Relaxed structures from a DFT study of Hf (P63/mmc)

They can include metastable forms and reference structures, such as a clean host or a free molecule. Learned potentials proposed many of the starting structures, and made any amorphous part.

A crystal (Hf2), relaxed in rev-vdW-DF2:
{"group": "P6_3/mmc", "cell": {"a": 3.178, "c": 5.03}, "sites": [["Hf", "2c", "1/3", "2/3", 0.25]]}

A crystal (Hf2), relaxed in r2SCAN+rVV10:
{"group": "P6_3/mmc", "cell": {"a": 3.186, "c": 5.026}, "sites": [["Hf", "2c", "1/3", "2/3", 0.25]]}

A crystal (Hf2), relaxed in optB88-vdW:
{"group": "P6_3/mmc", "cell": {"a": 3.186, "c": 5.041}, "sites": [["Hf", "2c", "1/3", "2/3", 0.25]]}

A crystal (Hf2), relaxed in RPBE:
{"group": "P6_3/mmc", "cell": {"a": 3.234, "c": 5.113}, "sites": [["Hf", "2c", "1/3", "2/3", 0.25]]}
